Relaxed structures: amorphous Si71Al18B11 oxide

A learned potential made each cell by melting and quenching, and DFT then relaxed it at 0 K.

A cell of the glass, with its volume free (Al6B4O65Si25), relaxed in r2SCAN+rVV10:
100
Lattice="11.0654 0 0 0 11.0654 0 0 0 11.0654" pbc="T T T"
O 3.577 5.628 0.036
O 9.485 7.615 0.141
Si 0.008 7.941 0.135
Si 6.175 8.892 0.222
Si 8.197 6.976 0.803
Si 3.619 10.342 1.131
O 10.853 4.745 1.349
O 7.21 8.146 1.257
O 5.242 9.923 1.261
O 0.429 -0.001 1.368
O 8.48 3.235 1.582
O 3.417 3.654 1.616
O 0.572 8.047 1.641
Al 3.518 5.507 1.765
O 7.275 0.736 1.868
O 3.93 0.765 1.879
O 8.501 5.84 1.88
O 5.308 5.858 1.923
O 2.855 9.282 2.016
Si 9.407 4.497 2.056
Al 5.744 0.272 2.493
Si 8.28 1.851 2.453
Si 3.688 2.312 2.502
O 2.618 6.657 2.581
Si 1.891 8.078 2.598
O 9.758 1.35 2.7
Si 10.746 0.099 2.81
O 5.23 2.352 3.05
O 10.02 9.813 3.228
Si 5.942 5.988 3.442
O 2.528 2.251 3.564
O 9.644 4.327 3.637
O 6.986 7.197 3.662
O 6.55 4.542 3.819
O 7.649 2.207 3.928
O 0.675 0.527 4.029
O 10.033 6.924 4.016
O 1.351 8.47 4.047
Al 10.67 8.511 4.145
O 5.488 10.815 4.103
Si 6.286 2.991 4.159
O 4.725 6.225 4.494
O 0.832 5.178 4.615
Si 10.309 5.469 4.569
Si 1.663 1.546 4.745
Si 7.29 7.827 5.129
O 3.158 4.336 5.335
O 8.625 8.763 5.255
O 1.028 2.754 5.64
O 5.6 2.755 5.59
O 6.037 8.696 5.575
Si 5.729 10.291 5.607
O 2.641 0.742 5.697
Si 1.577 4.271 5.716
Si 4.058 5.606 5.829
O 10.766 9.07 5.975
O 9.731 5.253 6.072
O 7.434 6.567 6.095
B 9.401 9.363 6.217
O 6.998 11.046 6.26
O 3.093 6.708 6.542
O 4.457 10.326 6.604
B 0.905 8.724 6.705
O 7.515 4.016 6.756
Si 8.31 5.421 6.789
Si 5.954 3.611 6.926
O 5.114 5.015 6.902
O 1.868 9.608 6.93
Si 2.966 10.81 6.905
B 1.819 6.424 6.983
O 1.427 5.098 7.128
O 0.903 7.428 7.131
O 9.03 10.174 7.192
B 7.881 11.009 7.319
O 5.605 2.778 8.242
O 2.888 0.508 8.302
O 8.469 5.923 8.311
O 7.771 0.663 8.409
O 7.656 3.695 9.535
Si 8.406 5.078 9.67
Si 2.523 0.829 9.833
Si 6.227 2.946 9.753
O 0.908 0.78 10.012
Al 7.722 0.359 10.128
O 9.903 4.81 10.127
O 3.269 2.156 10.316
O 6.923 9.872 10.314
O 0.173 9.357 10.444
O 6.496 1.603 10.548
O 1.497 4.115 10.475
O 5.261 4.106 10.458
O 0.682 6.613 10.563
O 9.394 0.28 10.737
Al 3.23 3.853 10.736
O 7.41 6.015 10.698
O 5.292 7.68 10.712
O 3.11 10.617 10.728
Si 0.279 5.044 10.86
Si 10.931 10.932 10.878
Al 5.367 5.923 10.99

A cell of the glass, with its volume free (Al6B4O65Si25), relaxed in r2SCAN+rVV10:
100
Lattice="11.0271 0 0 0 11.0271 0 0 0 11.0271" pbc="T T T"
O 4.23 10.198 0.414
O 2.768 4.44 0.647
Si 9.005 1.348 0.849
O 8.921 4.876 0.768
Al 10.614 9.81 0.85
O 10.39 2.138 1.175
Si 5.566 10.645 1.186
O 9.2 10.832 1.175
O 7.717 2.179 1.252
O 10.258 8.237 1.425
O 1.068 10.424 1.542
O 1.068 6.308 1.578
O 5.363 1.029 1.895
Si 1.965 5.008 1.919
B 8.897 5.137 2.1
O 5.953 9.373 2.146
Al 6.232 2.499 2.165
Si 10.876 7.084 2.302
O 0.854 3.939 2.461
Si 0.051 2.557 2.603
O 5.387 3.979 2.552
O 9.654 6.069 2.689
O 5.375 6.736 2.77
O 8.057 4.37 2.906
O 3.134 5.393 2.941
Si 1.214 10.91 3.045
O 1.087 1.487 3.16
Si 4.72 5.286 3.254
Si 5.638 8.252 3.3
O 9.813 2.591 3.652
O 0.434 7.639 3.736
O 7.087 2.078 3.841
O 10.956 10.247 3.842
O 2.633 10.593 3.766
Si 8.371 3.206 3.974
O 4.412 8.787 4.237
O 6.929 8.221 4.266
O 5.166 0.256 4.501
Si 10.852 8.831 4.617
Si 3.896 10.255 4.68
O 4.788 5.254 4.894
Si 6.517 0.969 4.99
O 9.338 8.494 5.08
O 10.25 5.37 5.262
O 7.722 0.025 5.445
O 2.217 4.745 5.376
O 8.193 3.696 5.485
Si 7.91 7.849 5.452
O 7.848 6.287 5.805
Al 0.641 4.697 5.985
Si 3.638 5.066 6.042
Si 8.886 5.061 6.034
O 0.692 9.128 5.969
O 0.633 0.794 6.32
O 6.124 1.815 6.318
O 0.23 3.086 6.324
O 3.46 10.328 6.253
B 0.161 1.941 6.93
O 4.129 3.754 6.922
O 7.484 8.629 6.887
Al 8.17 10.275 6.918
Si 0.301 10.365 6.923
O 3.402 6.327 7.041
O 9.811 10.323 7.401
O 9.196 4.818 7.619
O 0.607 5.586 7.592
Si 3.134 10.852 7.731
O 3.173 1.423 7.849
Si 6.656 1.792 7.818
O 8.043 2.542 8.051
Al 2.046 6.558 8.102
O 9.443 7.297 8.109
O 7.15 0.207 8.237
O 10.615 1.815 8.219
Si 3.993 2.798 8.197
O 1.528 10.355 8.16
Si 10.184 5.915 8.343
O 1.027 7.935 8.378
Al 7.872 7.837 8.55
O 5.466 2.289 8.745
O 4.077 10.097 8.792
Si 9.32 2.31 8.993
O 6.684 6.771 9.195
O 3.319 3.558 9.417
Si 1.107 9.121 9.411
O 8.129 9.294 9.468
O 2.429 6.056 9.678
B 5.497 6.737 9.847
Si 7.691 10.75 9.811
O 10.244 5.644 9.948
O 8.794 1.043 10.073
O 9.499 3.43 10.08
O 4.866 7.948 10.14
O 10.892 9.732 10.145
Si 3.933 9.24 10.198
Si 3.383 4.948 10.269
O 4.918 5.546 10.263
O 2.374 8.922 10.354
B 9.569 4.685 10.628
O 6.63 10.874 10.967

A cell of the glass, with its volume free (Al7B3O65Si25), relaxed in r2SCAN+rVV10:
100
Lattice="11.0302 0 0 0 11.0302 0 0 0 11.0302" pbc="T T T"
O 4.02 7.033 0.018
Si 0.192 3.509 0.129
O 1.999 10.582 0.139
O 8.143 9.334 0.301
O 6.881 2.553 0.627
O 9.599 0.498 0.755
O 9.812 3.798 0.847
O 4.281 0.929 1.016
Al 8.109 3.916 0.999
O 10.69 9.037 0.96
O 1.828 7.848 1.132
O 4.045 9.324 1.164
Si 9.305 9.996 1.179
Si 3.229 10.751 1.187
O 1.325 3.256 1.256
Si 3.472 7.827 1.329
Al 5.764 1.496 1.762
Si 0.517 8.066 2.042
O 7.556 5.094 2.1
O 6.769 0.162 2.196
O 10.847 6.698 2.486
O 9.029 10.008 2.747
O 2.578 10.767 2.698
Si 1.388 3.654 2.82
O 3.83 7.224 2.759
O 2.274 4.955 3.053
O 5.533 2.434 3.226
Si 7.953 0.117 3.272
O 10.941 4.153 3.306
O 8.594 1.611 3.411
O 0.797 8.899 3.379
Si 7.676 5.495 3.634
O 1.893 2.404 3.7
Al 3.511 5.859 3.746
Si 10.67 5.671 3.757
Si 1.844 10.014 3.903
O 4.825 4.856 4.074
O 6.828 6.801 4.058
O 9.139 5.802 4.199
Si 5.625 3.531 4.355
O 7.275 4.033 4.427
O 7.56 10.555 4.724
O 1.044 0.101 4.756
Al 8.453 2.616 4.79
O 2.915 9.221 4.835
Si 1.818 1.511 5.038
O 0.527 6.062 5.054
B 3.652 8.159 5.155
O 4.989 8.248 5.289
O 2.974 6.829 5.375
O 3.298 1.067 5.485
Si 6.354 7.386 5.489
O 9.765 3.314 5.61
B 7.044 0.24 5.793
O 5.667 0.206 5.936
O 5.425 3.075 5.894
O 7.641 1.588 5.983
O 1.139 2.346 6.222
Si 1.447 6.644 6.219
O 5.845 6.073 6.298
O 7.534 8.179 6.273
Si 4.282 0.518 6.627
O 1.125 8.132 6.641
Si 10.676 2.661 6.76
O 9.981 9.236 7.158
O 7.694 10.636 7.209
Si 8.367 9.139 7.301
O 9.969 1.364 7.371
O 3.889 10.208 7.43
Si 5.401 2.885 7.482
O 1.29 5.776 7.601
Al 8.277 1.244 7.667
O 4.372 1.691 7.784
O 10.801 3.725 7.949
Si 5.707 5.761 7.86
Si 0.413 8.97 7.857
O 1.612 10.121 8.056
O 5.052 4.308 8.163
O 6.808 2.415 8.269
O 7.249 5.791 8.312
B 2.925 9.748 8.255
O 4.767 6.861 8.537
Si 0.203 5.082 8.648
O 8.132 8.613 8.791
O 9.81 5.877 8.886
O 0.47 8.251 9.304
O 3.311 8.881 9.262
O 8.565 1.356 9.545
Si 8.327 5.707 9.488
O 10.596 10.602 9.669
Si 4.505 7.887 9.755
Al 7.35 2.583 9.949
O 0.724 4.694 10.141
O 5.917 8.594 10.124
O 7.955 4.254 10.2
Si 7.508 8.355 10.24
Si 10.021 0.921 10.259
O 0.005 2.157 10.276
Al 0.773 9.573 10.453
O 7.951 6.822 10.605

A cell of the glass, with its volume free (Al6B4O63Si24), relaxed in r2SCAN+rVV10:
97
Lattice="10.9564 0 0 0 10.9564 0 0 0 10.9564" pbc="T T T"
Si 10.096 5.667 0.11
O 0.2 10.253 0.115
O 0.848 3.031 0.346
Si 4.183 6.355 0.275
O 8.685 6.291 0.384
O 5 10.496 0.58
O 8.262 2.224 0.714
Si 9.653 10.076 0.655
O 5.584 5.701 0.758
O 5.863 3.135 0.94
Si 1.56 10.168 0.97
O 9.548 8.683 1.372
O 10.287 4.724 1.635
O 3.214 6.285 1.611
Si 6.104 4.53 1.745
Al 8.419 7.48 1.698
O 9.462 0.26 1.811
O 1.694 0.538 1.844
Si 0.565 3.546 1.833
Si 8.191 1.224 2.037
O 6.841 0.374 2.067
O 6.835 7.985 2.078
O 1.661 8.946 2.054
Si 5.285 10.93 2.118
O 7.654 4.546 2.234
O 1.8 4.335 2.446
O 4.402 1.22 2.697
Si 9.037 5.066 2.865
Si 2.356 5.77 2.87
O 0.206 2.446 2.951
O 5.048 9.6 3.033
O 5.253 4.659 3.123
O 9.038 6.611 3.108
Al 1.214 0.974 3.417
O 8.353 1.971 3.431
O 1.23 6.797 3.366
Si 5.974 8.312 3.37
Si 1.497 8.403 3.55
B 4.686 5.729 3.722
O 5.123 6.979 3.801
O 9.664 4.206 4.074
Al 9.81 2.294 4.242
O 3.341 5.503 4.213
Si 3.985 1.492 4.28
O 0.285 9.139 4.314
O 2.859 8.602 4.435
O 10.745 0.699 4.516
O 2.542 0.768 4.487
O 6.797 8.588 4.726
O 3.766 2.968 4.898
O 5.305 0.807 4.968
O 8.913 9.949 5.248
Si 10.482 10.207 5.252
O 1.098 4.256 5.543
Al 2.816 4.212 5.661
Al 10.382 4.494 5.724
B 2.988 8.847 5.774
Si 7.658 9.182 5.921
O 9.668 2.746 6.009
Si 6.031 0.771 6.388
O 9.524 5.794 6.405
O 4.071 9.465 6.36
O 7.099 1.986 6.472
O 1.937 8.496 6.591
O 6.839 10.338 6.73
O 0.044 10.227 6.782
O 8.125 8.025 6.942
Si 8.537 2.326 7.145
O 3.283 4.723 7.289
O 4.83 0.796 7.49
Si 8.792 6.667 7.528
Si 1.268 9.578 7.615
Si 3.977 10.396 7.731
O 8.416 3.679 7.978
O 2.391 10.699 7.952
O 8.987 1.091 8.068
O 7.652 5.849 8.376
O 1.533 6.328 8.46
O 9.895 7.063 8.646
Si 2.592 5.112 8.682
B 7.749 4.549 8.785
O 0.813 8.782 8.933
O 4.586 9.656 9.032
O 1.683 3.849 9.246
Si 0.436 7.241 9.198
Al 8.047 0.515 9.371
O 6.704 1.518 9.747
O 3.566 5.57 9.94
O 7.253 4.119 9.979
O 10.427 4.46 10.016
B 0.679 3.761 10.136
O 8.607 10.275 10.396
Si 4.192 9.472 10.596
Si 6.978 2.725 10.773
O 0.342 6.742 10.78
O 2.655 9.869 10.795
O 4.426 7.908 10.923

A cell of the glass, with its volume free (Al6B4O63Si24), relaxed in r2SCAN+rVV10:
97
Lattice="10.8917 0 0 0 10.8917 0 0 0 10.8917" pbc="T T T"
O 4.3 1.056 0.234
O 9.634 9.356 0.201
Si 2.435 8.706 0.436
Si 7.501 2.226 0.461
Si 9.959 4.206 0.661
O 8.589 3.384 0.892
Si 9.011 10.653 0.941
O 5.286 5.823 1.046
O 2.83 7.31 1.043
Si 6.738 6.418 1.087
O 0.332 3.468 1.268
O 6.597 8.04 1.302
O 9.894 5.664 1.424
O 1.669 9.738 1.39
Si 5.007 1.153 1.708
O 6.504 1.813 1.677
O 10.232 0.328 1.778
Al 3.851 6.206 1.95
O 7.864 10.167 1.94
O 5.255 10.435 2.072
Si 6.499 9.396 2.216
O 3.275 4.64 2.306
O 7.565 5.763 2.353
O 4.079 2.033 2.695
Si 9.109 5.768 2.831
B 10.609 0.869 2.976
Al 0.328 3.25 3.005
Si 1.279 9.741 2.965
O 0.061 8.687 3.125
Si 3.364 3.407 3.32
O 10.098 2.008 3.428
O 4.161 7.211 3.428
O 0.81 0.269 3.567
O 9.969 4.56 3.729
O 1.844 3.093 3.751
O 9.235 6.98 3.844
O 6.497 8.938 3.803
O 2.563 9.315 3.816
Si 9.871 8.401 4.284
O 8.751 9.506 4.423
Si 3.22 8.025 4.516
O 4.234 3.844 4.635
Al 5.703 7.64 4.824
B 7.447 9.523 4.943
O 5.937 5.941 4.993
O 2.03 7.11 5.134
Si 10.019 4.488 5.427
O 7.082 10.789 5.469
O 4.325 8.422 5.595
Si 5.018 4.802 5.655
O 10.611 8.255 5.714
O 10.729 3.138 5.944
O 8.504 4.634 5.887
O 0.052 5.672 5.93
O 7.097 8.355 5.899
Si 0.761 7.094 6.115
O 6.017 3.86 6.547
O 8.05 2.254 6.627
Si 7.889 0.65 6.663
O 4.002 5.527 6.736
O 9.372 10.867 6.689
O 2.216 2.229 6.878
Si 7.572 3.769 6.899
O 1.29 10.453 6.925
Si 0.725 2.7 7.234
Al 2.563 0.633 7.372
Si 7.179 7.861 7.476
Si 10.726 10.813 7.554
O 8.324 6.795 7.69
O 1.057 7.274 7.683
O 5.724 7.252 7.819
O 7.034 0.483 8.045
O 0.029 1.478 8.085
Si 4.53 6.207 8.123
O 0.755 3.983 8.225
O 7.802 4.4 8.422
O 7.442 9.106 8.477
O 3.695 0.36 8.58
O 10.47 9.749 8.735
B 6.769 10.265 8.77
O 3.356 7.083 8.855
O 4.993 5.058 9.116
Si 1.79 6.994 9.068
Al 8.71 5.965 9.172
B 0.471 4.694 9.307
Al 6.462 4.454 9.676
O 9.864 7.18 9.692
O 1.324 5.63 9.784
O 5.868 10.289 9.788
O 10.08 4.573 9.92
Si 10.382 8.648 9.878
Si 4.341 10.797 9.98
O 1.244 8.264 10.106
O 6.567 2.856 10.234
O 7.422 5.857 10.517
O 3.54 9.484 10.497
O 8.369 0.911 10.876
